Relaxed structures: amorphous SiO2/HfO2 with an oxide layer of 50% Ba and 50% Eu

Each slab has the added oxide between SiO2 below and HfO2 above. Learned potentials melted, quenched and relaxed it. DFT then relaxed only its middle, for up to 12 steps.

A slab (Ba4Eu4Hf24O106Si24), relaxed in r2SCAN:
162
Lattice="10.5 0 0 0 10.5 0 0 0 31" pbc="T T F"
O 4.485 0.013 5.495
O 4.401 7.62 5.557
O 4.502 2.638 6.041
O 2.312 8.982 6.135
Si 3.951 9.093 6.094
O 3.802 5.15 6.237
Si 5.057 1.201 6.492
O 6.688 1.162 6.657
Si 4.222 6.594 6.838
O 2.048 3.235 6.869
Si 3.596 3.694 6.885
O 0.42 6.954 7.272
Si 1.615 8.083 7.344
O 8.996 0.065 7.544
O 10.227 4.294 7.495
O 5.656 6.439 7.581
O 4.698 9.013 7.557
O 8.428 6.353 7.77
O 2.917 7.122 7.753
Si 7.608 0.792 7.973
O 4.47 0.941 8.009
Si 0.862 3.185 7.969
Si 9.959 5.845 8.011
O 0.916 9.347 8.145
O 0.477 1.61 8.152
Si 10.395 0.1 8.406
O 4.059 3.789 8.433
Si 6.963 6.134 8.473
Si 5.059 10.08 8.705
O 8.03 2.126 8.844
O 6.933 4.547 8.763
O 6.671 10.283 8.872
O 1.39 3.783 9.396
Si 3.021 3.516 9.719
O 10.194 5.824 9.656
O 6.802 7.257 9.747
O 10.083 10.441 9.985
O 4.484 10.168 10.2
O 3.063 1.981 10.338
Eu 7.597 3.293 10.555
O 0.936 7.91 10.568
O 3.323 4.543 10.877
Si 10.375 6.769 10.947
Si 3.453 0.579 11.045
O 3.632 7.861 11.037
O 7.865 9.531 11.043
Eu 4.917 6.039 11.124
Si 7.465 7.972 11.089
O 2.187 10.101 11.313
Si 9.222 10.39 11.326
O 8.871 7.177 11.4
Si 2.221 8.465 11.403
O 8.951 1.459 11.741
O 6.73 4.979 11.721
O 6.186 2.14 11.803
O 6.526 7.63 12.345
O 0.367 6.136 12.388
O 4.031 0.886 12.557
O 9.94 9.736 12.612
O 9.185 3.711 12.912
Ba 1.622 3.788 12.874
Si 5.132 2.068 12.956
O 2 8.052 12.985
Si 9.244 2.133 13.228
O 4.273 3.43 13.23
Eu 7.968 5.679 13.327
O 4.121 6.021 13.258
Si 1.061 6.944 13.765
Ba 4.619 8.593 13.809
O 0.146 1.569 13.855
O 8.157 1.52 14.248
Si 4.609 4.779 14.153
O 5.607 1.715 14.495
O 6.153 4.98 14.539
O 0.005 7.919 14.534
Hf 10.484 10.034 14.486
O 1.428 5.671 14.651
O 1.89 10.15 15.105
Si 7.016 1.915 15.335
O 3.746 4.458 15.503
O 8.139 6.277 15.488
O 2.837 7.656 15.535
O 7.296 3.305 16.042
O 9.15 9.718 15.972
Si 2.467 9.082 16.232
O 6.94 0.686 16.376
Hf 6.831 5.233 16.633
Ba 3.275 1.922 16.658
Hf 3.032 5.963 16.719
O 5.18 6.506 16.697
Eu 9.743 7.196 16.679
O 3.931 9.639 16.726
Si 8.083 10.273 17.106
O 1.232 8.857 17.235
O 1.1 6.074 17.518
O 7.169 9.072 17.739
Hf 5.133 8.266 17.954
O 8.314 5.803 18.09
O 8.846 0.713 18.182
O 3.044 4.353 18.222
O 3.273 7.315 18.302
O 6.348 4.184 18.366
O 1.606 1.135 18.514
O 10.101 3.596 18.587
O 9.759 8.061 18.755
O 4.334 1.801 18.951
Hf 1.165 4.673 19.08
Hf 1.334 7.875 19.056
O 6.213 7.089 19.22
Hf 10.342 1.277 19.475
Hf 8.207 4.081 19.538
O 4.607 9.316 19.517
Hf 4.777 3.692 19.564
Hf 8.244 7.35 19.826
Hf 3.023 0.353 19.91
Ba 6.732 0.406 20.163
O 0.793 6.328 20.242
O 1.794 9.273 20.25
O 6.59 3.179 20.622
O 9.388 2.681 20.701
O 4.257 5.479 20.654
O 8.529 5.584 20.714
O 9.624 10.436 20.698
O 1.573 3.974 20.876
Hf 5.185 7.305 20.999
O 1.454 1.292 21.149
O 7.022 8.492 21.175
O 4.147 2.993 21.357
O 4.009 0.41 21.572
O 9.409 7.949 21.628
O 3.771 8.077 22.028
Hf 0.358 2.842 22.176
Hf 3.09 4.563 22.244
Hf 0.023 6.412 22.464
O 6.27 6.608 22.542
Hf 10.355 9.827 22.474
Hf 5.749 2.803 22.608
O 6.561 0.767 22.658
O 2.017 6.137 22.802
Hf 2.92 1.046 23.037
O 10.11 4.471 23.084
Hf 7.782 8.089 23.119
O 10.069 1.303 23.18
O 2.168 2.974 23.21
O 4.802 4.598 23.312
O 1.635 10.101 23.341
O 7.59 3.178 23.375
O 0.548 8.012 23.589
Hf 2.639 8.17 23.593
O 8.725 9.768 23.736
O 8.846 6.511 23.825
O 4.636 1.788 23.861
Hf 8.358 1.427 24.296
Hf 5.444 6.311 24.335
O 3.756 9.902 24.293
Hf 5.676 10.354 24.275
O 6.242 8.382 24.445
Hf 8.482 4.554 24.51
O 3.689 7.042 24.837
O 6.828 5.312 25.309
O 9.081 2.898 25.414
O 6.916 0.735 25.465

A slab (Ba4Eu4Hf24O106Si24), relaxed in r2SCAN:
162
Lattice="10.5 0 0 0 10.5 0 0 0 30" pbc="T T F"
O 0.985 2.749 5.439
O 1.237 5.369 5.566
O 4.037 5.784 5.637
O 2.121 0.061 5.813
O 10.129 0.573 5.814
O 2.299 7.861 5.791
O 9.185 4.072 6.022
Si 1.067 1.28 6.148
Si 0.334 4.105 6.136
O 6.572 4.59 6.125
Si 2.515 6.272 6.114
O 8.583 8.67 6.118
O 7.373 2.01 6.201
O 6.233 7.219 6.185
Si 5.492 5.781 6.451
Si 7.741 3.559 6.653
Si 1.964 9.177 6.688
Si 9.562 9.841 6.727
O 6.373 9.893 6.658
Si 7.108 8.425 6.817
Si 7.122 0.737 7.216
O 0.416 9.106 7.238
O 8.574 0.166 7.743
O 1.441 1.63 7.717
O 0.587 4.054 7.737
O 2.531 6.176 7.732
O 5.068 5.57 8.011
O 2.905 9.26 8.014
O 7.752 3.458 8.308
O 3.155 3.699 8.282
O 7.347 8.009 8.377
O 6.284 1.317 8.473
Si 1.657 3.068 8.454
Si 3.575 5.255 8.566
Si 6.98 2.505 9.398
Si 2.818 8.732 9.574
O 9.309 6.905 9.664
O 1.412 7.926 9.756
Si 8.058 7.959 9.79
O 4.212 7.947 9.922
O 1.36 2.801 10.025
O 3.402 5.492 10.123
O 5.938 3.36 10.324
Si 0.251 7.026 10.448
O 8.043 1.879 10.486
O 8.721 9.275 10.477
O 0.826 5.543 10.699
O 2.803 9.92 10.707
O 5.415 10.043 10.725
O 3.663 1.804 10.789
O 6.797 7.611 10.76
Si 5.363 8.391 11.028
Si 4.064 0.293 11.246
Si 2.329 2.582 11.301
Si 2.341 5.477 11.349
Si 5.954 3.894 11.888
O 10.287 7.694 11.878
Si 9.509 9.17 11.914
O 0.158 10.302 11.876
O 2.596 4.005 12.009
Si 8.094 2.131 12.091
O 5.536 5.369 12.194
O 7.557 3.662 12.344
O 2.494 6.6 12.43
O 1.665 1.765 12.543
O 5.075 8.189 12.577
O 9.517 1.934 12.812
O 4.319 0.461 12.872
O 7.036 1.141 12.877
O 5.14 2.9 12.91
Si 0.326 0.951 12.99
Ba 7.821 6.541 13.242
O 8.706 9.143 13.278
Si 5.529 1.415 13.482
Eu 4.311 6.506 13.735
O 0.537 0.469 14.498
Ba 0.314 7.867 14.935
O 6.126 6.198 14.998
O 5.47 1.307 15.057
Ba 2.82 1.655 15.247
O 9.412 5.587 15.238
O 2.805 6.287 15.417
Ba 8.154 0.337 15.482
O 8.767 8.601 16.153
O 1.353 3.541 16.642
Eu 6.684 4.905 16.575
O 4.442 4.05 16.761
Hf 10.039 4.699 16.799
O 8.611 3.264 16.862
Hf 2.74 5.128 16.926
O 0.943 6.233 17.484
Eu 8.225 7.972 18.099
O 2.913 1.176 18.227
O 8.917 5.744 18.169
O 6.254 6.457 18.317
O 6.278 9.181 18.301
O 10.057 1.151 18.438
O 3.105 8.945 18.418
O 6.791 1.309 18.478
O 3.351 6.408 18.46
O 10.35 8.746 18.527
Hf 1.262 2.324 18.604
Eu 4.818 2.619 18.609
O 6.709 3.842 18.576
Hf 1.498 7.78 18.841
Hf 8.35 2.619 18.872
Hf 4.856 7.942 18.872
O 10.345 3.74 18.967
O 2.599 3.841 18.984
Hf 6.615 5.275 20.019
Hf 9.76 5.357 20.04
O 8.304 9.384 19.982
Hf 10.069 10.304 19.994
Hf 3.104 10.463 20.001
Hf 6.593 10.463 19.961
Hf 3.291 5.259 20.156
O 4.896 4.156 20.276
O 1.429 9.296 20.34
O 4.801 9.313 20.336
O 4.744 1.296 20.449
O 1.376 1.424 20.425
O 8.294 4.062 20.403
O 1.267 6.373 20.358
O 8.389 1.335 20.513
O 8.252 6.637 20.502
O 4.852 6.672 20.523
O 3.056 0.202 22.14
O 6.565 0.205 22.138
O 10.066 0.205 22.133
O 3.054 5.454 22.142
O 6.563 5.459 22.138
O 10.061 5.458 22.144
O 3.059 2.726 22.34
O 6.561 2.73 22.33
O 10.06 2.732 22.331
O 3.069 7.979 22.337
O 6.568 7.982 22.328
O 10.071 7.98 22.336
Hf 1.307 1.612 22.623
Hf 4.811 1.614 22.625
Hf 8.313 1.614 22.619
Hf 1.318 6.862 22.63
Hf 4.818 6.865 22.623
Hf 8.317 6.865 22.624
Hf 3.059 4.197 23.725
Hf 6.563 4.199 23.719
Hf 10.06 4.198 23.725
Hf 3.069 9.447 23.725
Hf 6.57 9.447 23.72
Hf 10.071 9.45 23.721
O 1.312 0.236 24.095
O 4.814 0.238 24.093
O 8.322 0.238 24.089
O 8.309 3.048 24.148
O 1.312 5.487 24.102
O 4.81 5.489 24.091
O 8.309 5.49 24.097
O 8.317 8.298 24.15
O 1.306 3.045 24.152
O 4.814 3.049 24.15
O 1.322 8.295 24.157
O 4.824 8.297 24.152

A slab (Ba4Eu4Hf24O106Si24), relaxed in r2SCAN:
162
Lattice="10.5 0 0 0 10.5 0 0 0 29" pbc="T T F"
O 5.09 1.649 5.031
O 2.459 2.173 5.046
O 3.092 10.142 5.013
O 7.808 2.2 5.295
O 2.63 7.328 5.32
Si 3.602 1.123 5.516
O 10.441 2.784 5.61
O 6.095 4.151 5.557
Si 6.279 2.517 5.747
O 2.141 4.635 5.704
O 9.418 0.23 5.774
O 0.182 6.115 5.766
Si 1.507 3.139 5.943
Si 3.26 8.761 5.863
Si 9.194 1.832 6.072
Si 1.749 6.162 6.096
O 4.846 8.746 6.087
O 8.343 5.433 6.203
O 9.32 8.074 6.33
Si 6.777 5.261 6.547
O 6.265 6.781 6.503
O 7.219 9.412 6.625
Si 9.443 6.507 6.702
Si 8.832 9.543 6.726
Si 6.088 8.315 6.993
O 3.617 1.126 7.147
O 6.202 2.205 7.346
O 2.619 8.9 7.341
O 1.699 2.822 7.538
O 8.988 1.961 7.697
O 1.749 6.509 7.704
O 6.53 4.688 8.047
Si 3.077 2.262 8.174
O 9.324 9.931 8.225
O 4.138 3.494 8.274
O 9.465 6.393 8.333
Si 5.746 3.326 8.424
Si 2.61 7.685 8.416
O 5.972 8.357 8.626
O 3.969 6.852 8.729
Si 9.195 0.884 8.951
O 2.667 1.624 9.63
O 10.499 1.538 9.701
Si 4.88 7.88 9.704
O 1.882 7.977 9.765
O 6.016 2.954 9.946
Si 9.608 6.768 9.876
O 8.207 0.536 10.191
O 9.991 8.335 10.213
O 4.093 9.105 10.336
Si 1.35 1.295 10.524
O 8.196 6.541 10.642
O 0.179 5.885 10.78
Si 0.959 8.682 10.81
O 5.538 7.023 10.88
O 1.364 10.226 10.978
Si 5.644 3.211 11.511
Si 7.746 10.399 11.648
O 4.973 4.691 11.818
O 6.182 10.492 11.792
O 1.415 2.088 11.939
O 4.596 2.134 12.094
Si 8.116 7.197 12.136
O 8.148 8.814 12.067
Eu 4.043 10.451 12.106
O 7.04 3.136 12.29
Si 5.381 6.214 12.25
Si 0.491 6.401 12.344
O 1.119 7.933 12.254
Ba 9.449 3.453 12.67
O 8.423 0.747 12.852
O 6.881 6.5 12.924
O 9.463 6.684 12.948
O 1.269 5.311 13.165
O 4.331 6.631 13.369
Si 1.514 1.672 13.602
O 2.083 0.137 13.707
Eu 6.404 1.595 13.861
Eu 3.354 4.61 14.063
O 0.046 1.82 14.189
O 4.929 10.469 14.237
Ba 9.936 9.765 14.337
O 2.588 2.548 14.394
O 5.301 3.577 14.511
Ba 5.743 7.575 15.496
Eu 3.386 0.404 15.671
O 8.153 8.687 15.785
O 7.18 2.286 15.87
O 3.818 5.14 16.23
Hf 5.656 3.665 16.394
O 3.727 8.872 16.528
O 6.708 5.379 16.565
O 4.319 2.118 16.837
O 9.213 4.068 16.844
O 9.6 0.38 16.933
Hf 8.649 2.172 17.276
Hf 8.453 9.222 17.572
Hf 8.129 5.261 17.951
O 1.924 7.127 18.019
O 2.665 0.303 18.092
O 7.339 0.355 18.122
O 1.931 3.76 18.103
Hf 3.131 5.463 18.052
O 7.147 3.434 18.2
O 7.421 7.391 18.16
Hf 3.271 8.765 18.418
Hf 3.268 2.181 18.574
O 4.503 4.069 18.685
O 4.447 6.896 18.734
O 9.97 8.42 18.656
O 9.791 2.567 18.996
O 9.929 5.525 19.26
O 4.984 9.247 19.349
Ba 0.303 0.267 19.435
Hf 0.687 7.166 19.632
O 4.839 1.758 19.728
Hf 0.633 3.83 19.678
Hf 6.152 7.429 19.677
Hf 6.256 0.266 19.782
Hf 6.035 3.508 19.849
O 6.935 5.453 20.007
O 1.993 8.759 20.127
O 1.967 2.226 20.2
O 1.972 5.502 20.154
O 7.287 1.98 20.343
O 7.333 9.042 20.28
O 0.795 0.255 21.856
O 6.044 0.25 21.867
O 6.04 3.745 21.869
O 0.79 3.751 21.856
O 6.041 7.241 21.869
O 0.792 7.253 21.858
O 3.324 0.25 22.051
O 8.572 0.248 22.061
O 8.567 3.745 22.069
O 3.32 3.754 22.054
O 8.57 7.247 22.064
O 3.321 7.253 22.053
Hf 2.206 2.001 22.335
Hf 2.205 5.502 22.337
Hf 2.207 9.002 22.337
Hf 7.455 1.995 22.356
Hf 7.455 5.496 22.355
Hf 7.459 8.997 22.351
Hf 4.79 0.248 23.448
Hf 10.047 0.249 23.446
Hf 4.788 3.749 23.45
Hf 10.047 3.746 23.448
Hf 4.789 7.248 23.45
Hf 10.045 7.248 23.447
O 0.843 2.001 23.813
O 6.085 1.996 23.828
O 0.841 5.5 23.814
O 6.086 5.494 23.828
O 0.841 9.004 23.812
O 6.085 8.998 23.819
O 3.643 2.001 23.864
O 8.9 1.995 23.881
O 3.643 5.503 23.869
O 8.901 5.5 23.877
O 3.642 9 23.872
O 8.899 9 23.878

A slab (Ba4Eu4Hf24O106Si24), relaxed in r2SCAN:
162
Lattice="10.5 0 0 0 10.5 0 0 0 30" pbc="T T F"
O 4.387 8.602 5.444
O 2.157 7.042 5.584
O 7.006 9.18 5.61
O 1.742 9.541 5.663
O 4.971 0.527 5.855
O 9.665 8.575 5.872
Si 2.89 8.423 6.02
Si 5.517 9.542 6.161
O 5.868 2.868 6.299
O 2.182 4.626 6.324
O 10.315 5.756 6.264
O 10.125 0.453 6.392
O 7.888 6.806 6.368
Si 8.16 8.385 6.443
O 8.047 4.34 6.469
Si 0.329 9.527 6.482
O 3.144 2.26 6.607
Si 1.388 6 6.562
Si 4.702 1.822 6.766
O 0.4 2.81 6.783
Si 8.85 5.644 6.933
Si 1.938 3.24 7.087
Si 7.188 3.207 7.191
O 8.286 2.009 7.346
Si 9.874 1.693 7.364
O 3.113 8.473 7.637
O 5.635 9.435 7.774
O 8.072 8.752 8.037
O 0.643 9.047 8.02
O 1.496 6.551 8.093
O 4.987 1.571 8.358
O 8.966 5.626 8.556
Si 1.843 8.073 8.561
O 1.97 3.516 8.672
O 6.578 3.609 8.661
O 10.328 1.296 8.849
Si 6.776 9.222 8.901
Si 0.713 2.632 9.489
Si 5.563 2.623 9.516
O 9.905 3.565 9.541
O 7.418 10.486 9.629
Si 9.515 5.038 9.942
O 6.454 8.081 10.016
O 1.948 8.446 10.118
O 4.435 3.53 10.278
O 0.331 5.837 10.387
O 3.063 0.418 10.61
O 6.334 1.908 10.751
O 5.455 5.839 10.928
Ba 9.351 8.347 10.936
O 1.044 2.236 11.001
Si 7.47 0.774 11.075
O 8.443 5.158 11.142
Si 2.1 9.791 11.083
O 8.945 1.482 11.224
O 2.902 5.581 11.154
Si 4.293 4.78 11.319
Si 5.937 7.311 11.35
O 0.507 10.282 11.427
Si 1.366 5.793 11.687
Si 10.444 1.304 11.826
O 4.793 8.119 12.104
O 7.401 10.152 12.196
O 0.951 7.224 12.301
O 7.217 7.058 12.352
O 1.109 4.54 12.629
O 2.535 9.36 12.601
Si 8.01 5.638 12.665
O 4.543 4.238 12.867
Ba 3.363 1.561 12.98
O 0.018 1.744 13.349
O 7.115 4.472 13.34
Si 3.784 8.57 13.295
O 5.923 2.042 13.544
O 9.278 5.91 13.583
Si 5.809 3.596 13.841
Eu 10.272 3.835 14.149
O 3.139 7.392 14.154
O 4.51 9.703 14.203
Eu 0.807 7.508 14.425
Ba 7.111 0.038 14.739
O 10.083 9.328 14.852
O 2.235 0.481 15.401
O 5.444 3.869 15.413
O 1.095 5.404 15.39
Ba 3.804 5.797 16.033
O 9.208 4.158 16.11
Hf 3.754 9.815 16.157
Hf 0.579 10.308 16.172
O 4.772 0.976 16.499
O 4.986 8.223 16.49
O 1.927 8.611 16.462
O 10.182 1.513 16.605
O 7.343 1.831 16.666
Hf 10.453 5.48 16.967
O 9.658 7.276 17.05
Hf 5.6 2.571 17.295
Hf 8.9 2.675 17.535
O 4.185 3.927 18.013
O 7.171 3.787 18.334
O 1.583 5.774 18.284
O 0.118 9.675 18.285
O 3.641 9.68 18.342
O 10.166 4.098 18.417
O 7.443 9.576 18.358
Eu 1.921 8.039 18.642
Eu 5.561 8.234 18.564
Hf 9.002 8.229 18.72
O 3.938 6.768 19.063
O 7.436 6.864 19.061
O 5.505 1.426 19.221
O 8.989 1.464 19.364
O 1.975 1.405 19.59
Hf 3.692 4.917 19.611
O 10.361 7.12 19.697
Hf 7.253 5.043 19.83
Hf 0.273 0.424 19.91
Hf 3.686 0.412 19.885
Hf 7.235 0.377 19.851
Hf 0.307 5.194 19.955
O 5.454 4.413 20.432
O 1.959 9.515 20.425
O 5.52 9.64 20.414
O 8.999 9.556 20.42
O 1.995 4.263 20.455
O 8.982 4.415 20.511
O 0.24 0.256 22.041
O 3.739 0.251 22.042
O 7.234 0.254 22.044
O 0.232 5.505 22.045
O 3.733 5.506 22.047
O 7.234 5.502 22.046
O 0.233 2.98 22.239
O 3.736 2.978 22.233
O 7.231 2.977 22.237
O 0.23 8.228 22.24
O 3.733 8.226 22.243
O 7.238 8.224 22.234
Hf 1.984 4.095 22.525
Hf 5.482 4.097 22.527
Hf 8.982 4.095 22.528
Hf 1.983 9.342 22.525
Hf 5.486 9.343 22.526
Hf 8.983 9.345 22.525
Hf 0.235 1.507 23.626
Hf 3.736 1.507 23.624
Hf 7.232 1.509 23.628
Hf 0.229 6.757 23.631
Hf 3.73 6.756 23.633
Hf 7.234 6.758 23.63
O 1.988 0.211 23.997
O 5.487 0.214 23.999
O 8.987 0.217 23.993
O 1.987 2.653 24.049
O 1.981 5.461 24.001
O 5.48 5.465 24.002
O 8.981 5.465 24.001
O 5.481 2.658 24.055
O 8.981 2.657 24.055
O 1.977 7.903 24.055
O 5.486 7.906 24.053
O 8.979 7.909 24.06

A slab (Ba4Eu4Hf24O106Si24), relaxed in r2SCAN:
162
Lattice="10.5 0 0 0 10.5 0 0 0 29" pbc="T T F"
O 1.002 2.716 5.049
O 2.104 0.169 5.112
O 2.278 7.878 5.071
O 9.487 4.816 5.166
O 1.642 5.239 5.178
O 3.65 2.209 5.314
O 10.461 9.365 5.373
Si 0.465 4.179 5.591
Si 2.14 1.703 5.664
Si 1.547 9.244 5.653
O 7.857 9.764 5.72
O 6.905 5.936 5.814
O 4.192 6.049 5.756
Si 2.596 6.413 5.776
O 9.032 7.354 5.757
O 5.622 3.816 5.913
Si 8.516 5.862 6.027
O 6.033 1.217 6.086
Si 9.152 8.893 6.185
Si 4.952 2.414 6.262
Si 5.515 5.344 6.429
Si 6.982 0.121 6.788
O 0.287 3.91 7.181
O 2.01 1.713 7.3
O 2.138 6.531 7.331
O 1.738 9.137 7.256
O 8.753 5.523 7.591
O 6.092 9.52 7.618
O 8.085 0.843 7.771
O 4.447 2.524 7.812
O 9.304 9.105 7.82
O 5.449 5.414 8.065
O 3.814 0.083 8.18
Si 2.284 7.912 8.153
Si 3.244 1.565 8.342
Si 9.769 4.477 8.281
O 3.886 8.082 8.402
Si 4.805 9.402 8.589
Si 8.999 10.408 8.742
O 8.812 3.407 9.014
O 10.098 0.878 9.516
O 0.186 5.096 9.461
O 1.409 7.802 9.481
Si 5.919 5.548 9.607
O 7.002 6.668 9.803
O 2.82 1.948 9.862
O 5.315 9.504 10.141
O 6.514 4.092 10.188
O 8.291 10.087 10.244
Si 8.007 3.578 10.412
O 4.543 5.781 10.465
Si 9.174 0.874 10.907
Si 10.419 5.084 11.041
O 8.18 2.131 11.124
Si 1.32 7.699 11.08
O 5.036 1.446 11.341
Si 3.383 1.536 11.325
O 8.87 4.654 11.365
Si 4.939 10.286 11.53
O 0.225 6.571 11.574
O 2.785 7.371 11.649
O 0.624 9.05 11.555
O 3.264 10.415 11.632
Ba 7.445 7.925 11.744
O 0.87 4.044 11.82
Si 3.994 6.283 11.895
O 9.922 0.632 12.309
O 2.738 2.409 12.526
O 3.293 4.986 12.603
Si 2.133 3.909 12.832
O 5.646 9.645 12.788
O 5.072 6.941 12.865
Si 0.025 9.7 12.917
O 9.296 8.887 13.561
O 1.236 9.908 13.949
O 1.642 4.022 14.356
Eu 4.292 8.481 14.466
O 2.381 7.362 14.585
O 7.302 2.664 14.779
Ba 9.04 4.53 14.799
O 5.333 0.297 15.52
Ba 1.758 1.595 15.512
Ba 7.923 9.916 15.467
Hf 5.709 2.222 15.636
Hf 1.223 8.643 15.632
Eu 2.702 5.488 15.803
O 4.616 6.77 15.913
O 4.313 3.628 16.055
O 0.213 6.883 16.08
O 2.954 9.534 16.142
O 10.412 10.251 16.134
O 10.008 2.882 16.205
O 6.208 8.527 17.435
O 6.161 2.029 17.61
O 8.968 5.146 17.656
Eu 4.564 10.188 17.707
O 3.5 1.82 17.822
O 1.067 4.908 17.767
O 6.209 5.01 17.824
Hf 5.163 6.813 17.812
O 9.098 8.507 17.776
O 1.101 8.599 17.858
Hf 10.113 3.435 18.022
Hf 10.164 6.81 18.036
O 0.749 1.577 18.088
O 3.609 5.352 18.139
Hf 10.249 10.237 18.09
Hf 4.677 3.534 18.206
O 8.451 0.396 18.607
O 3.78 8.023 18.617
O 8.51 3.212 19.292
Eu 7.477 8.633 19.308
Hf 2.243 1.649 19.437
Hf 7.142 1.663 19.41
Hf 7.543 5.114 19.351
Hf 2.11 4.972 19.495
Hf 2.199 8.69 19.524
O 3.202 10.408 19.541
O 8.76 6.684 19.601
O 3.333 3.381 19.754
O 6.093 6.739 19.79
O 1.084 6.8 19.79
O 6.053 10.481 19.843
O 0.795 3.425 19.901
O 5.981 3.37 19.886
O 0.693 10.225 19.939
O 7.215 1.596 21.542
O 7.218 5.103 21.545
O 7.216 8.595 21.549
O 1.968 1.6 21.554
O 1.971 5.098 21.561
O 1.968 8.593 21.554
O 4.688 1.589 21.742
O 9.944 1.599 21.744
O 9.945 5.095 21.748
O 4.692 8.589 21.749
O 9.943 8.597 21.742
O 4.693 5.092 21.751
Hf 0.561 3.347 22.043
Hf 5.804 3.341 22.026
Hf 0.562 6.846 22.039
Hf 5.81 6.842 22.037
Hf 0.559 10.346 22.034
Hf 5.806 10.341 22.032
Hf 3.224 1.588 23.139
Hf 8.471 1.596 23.128
Hf 3.227 5.089 23.144
Hf 8.471 5.095 23.131
Hf 3.224 8.588 23.14
Hf 8.474 8.596 23.131
O 1.932 3.341 23.518
O 7.179 3.348 23.494
O 1.932 6.848 23.516
O 7.181 6.847 23.51
O 1.932 10.345 23.506
O 7.18 10.352 23.5
O 4.375 3.335 23.561
O 9.619 3.344 23.564
O 4.375 6.838 23.567
O 9.621 6.848 23.558
O 4.375 10.338 23.564
O 9.621 10.346 23.557

A slab (Ba4Eu4Hf24O106Si24), relaxed in r2SCAN:
162
Lattice="10.5 0 0 0 10.5 0 0 0 30" pbc="T T F"
O 3.56 4.599 5.493
O 1.228 3.155 5.696
O 6.222 5.467 5.747
O 5.62 2.829 5.819
O 1.014 5.761 5.846
O 0.452 0.403 6.091
Si 5.069 4.354 6.14
Si 2.032 4.522 6.145
O 6.392 0.08 6.204
O 8.871 6.285 6.161
O 6.923 8.059 6.269
O 0.21 8.219 6.351
Si 7.275 6.494 6.502
Si 10.4 6.647 6.647
Si 0.953 1.858 6.657
Si 6.131 1.59 6.771
Si 10.399 9.663 7.023
Si 7.186 9.444 7.083
O 8.786 9.761 7.194
O 2.431 1.623 7.266
O 7.603 1.926 7.331
O 10.278 2.245 7.711
O 4.848 4.446 7.746
O 2.263 4.556 7.757
O 5.017 1.381 7.925
O 8.531 4.134 8.086
O 7.056 6.276 8.094
Si 8.781 2.547 8.218
O 0.083 6.417 8.257
Si 3.51 1.493 8.459
O 0.661 9.747 8.469
O 6.623 9.384 8.618
Si 3.548 4.322 8.716
Si 7.683 5.137 9.025
O 3.064 0.186 9.268
O 3.448 2.837 9.363
Si 1.471 0.032 9.642
O 0.22 4.093 9.562
O 8.84 2.013 9.71
Si 10.397 5.689 9.662
O 1.097 1.596 10
O 3.403 5.329 9.951
O 8.837 5.853 9.994
O 6.79 4.376 10.231
Si 6.681 9.506 10.215
O 7.425 0.317 10.658
Si 0.562 2.968 10.655
O 1.02 6.225 10.734
O 7.449 8.166 10.742
O 5.192 9.582 10.926
O 1.221 9.735 10.99
Si 8.519 1.427 11.221
Si 2.312 5.335 11.172
O 1.74 3.807 11.518
O 9.944 2.64 11.76
Si 6.889 3.958 11.911
O 7.426 2.381 12.002
O 9.431 0.259 12.059
O 5.929 6.547 12.093
Si 7.186 7.603 12.235
O 3.212 5.742 12.431
Si 0.431 10.144 12.369
Si 4.989 9.393 12.545
Ba 3.539 2.095 12.552
O 7.978 4.815 12.7
O 5.492 3.925 12.807
O 3.953 8.136 12.795
Si 4.507 6.607 12.904
O 0.282 8.654 13.035
O 6.466 8.863 13.046
O 8.535 7.394 13.055
O 1.332 0.571 13.306
O 4.475 0.069 13.439
O 0.2 5.907 13.549
Eu 9.723 3.939 13.615
Si 10.04 7.352 13.734
O 4.795 6.263 14.454
Ba 8.251 9.809 14.798
Hf 5.212 4.163 14.976
Ba 2.349 9.221 14.962
O 3.638 3 15.103
O 9.975 7.805 15.274
O 6.939 3.462 15.527
O 10.138 3.069 15.584
O 7.088 7.73 15.697
Hf 5.395 7.289 16.345
Eu 1.808 2.432 16.558
O 4.911 5.258 16.645
O 4.516 9.007 16.551
O 1.57 0.222 16.827
Ba 8.678 6.193 16.808
O 8.418 0.455 16.957
Eu 8.336 2.723 17.133
Eu 4.97 0.08 18.234
O 0.544 3.333 18.212
O 6.21 6.863 18.212
O 3.126 1.411 18.409
O 3.235 3.902 18.407
O 6.604 4.064 18.435
O 6.792 1.456 18.503
O 0.033 6.166 18.486
O 3.114 6.428 18.564
Hf 4.949 5.117 18.709
Hf 1.661 10.455 18.825
O 10.245 0.731 18.894
Hf 8.301 10.463 18.882
Hf 1.583 4.953 18.982
O 8.787 8.48 19.08
O 3.466 9.399 19.299
O 6.508 9.456 19.431
O 8.681 3.337 19.573
O 1.144 8.685 19.675
Hf 10.347 2.421 20.05
Hf 6.728 2.721 20.048
Hf 10.171 7.353 20.016
Hf 6.827 7.618 19.995
Hf 3.342 2.546 20.117
Hf 3.046 7.679 20.078
O 4.945 3.844 20.335
O 1.645 1.12 20.539
O 4.963 1.285 20.488
O 1.521 3.686 20.505
O 4.987 6.668 20.455
O 8.393 1.066 20.604
O 1.488 6.338 20.604
O 8.4 6.434 20.576
O 3.224 2.352 22.19
O 6.726 2.355 22.187
O 10.217 2.358 22.191
O 3.24 7.601 22.183
O 6.733 7.604 22.183
O 10.225 7.605 22.19
O 3.232 5.074 22.383
O 6.732 5.076 22.386
O 10.232 5.079 22.393
O 3.228 10.325 22.379
O 6.732 10.329 22.378
O 10.23 10.328 22.382
Hf 1.479 0.941 22.672
Hf 4.98 0.943 22.668
Hf 8.48 0.947 22.67
Hf 1.484 6.189 22.673
Hf 4.984 6.192 22.669
Hf 8.48 6.195 22.675
Hf 3.23 3.605 23.776
Hf 6.729 3.606 23.775
Hf 10.227 3.606 23.78
Hf 3.234 8.854 23.768
Hf 6.733 8.857 23.768
Hf 10.231 8.858 23.773
O 1.474 2.309 24.146
O 4.979 2.312 24.142
O 8.473 2.313 24.148
O 1.489 7.56 24.14
O 4.987 7.562 24.141
O 8.477 7.564 24.147
O 1.484 4.751 24.205
O 4.978 4.755 24.201
O 8.479 4.756 24.205
O 1.482 10.001 24.199
O 4.981 10.005 24.193
O 8.483 10.007 24.196
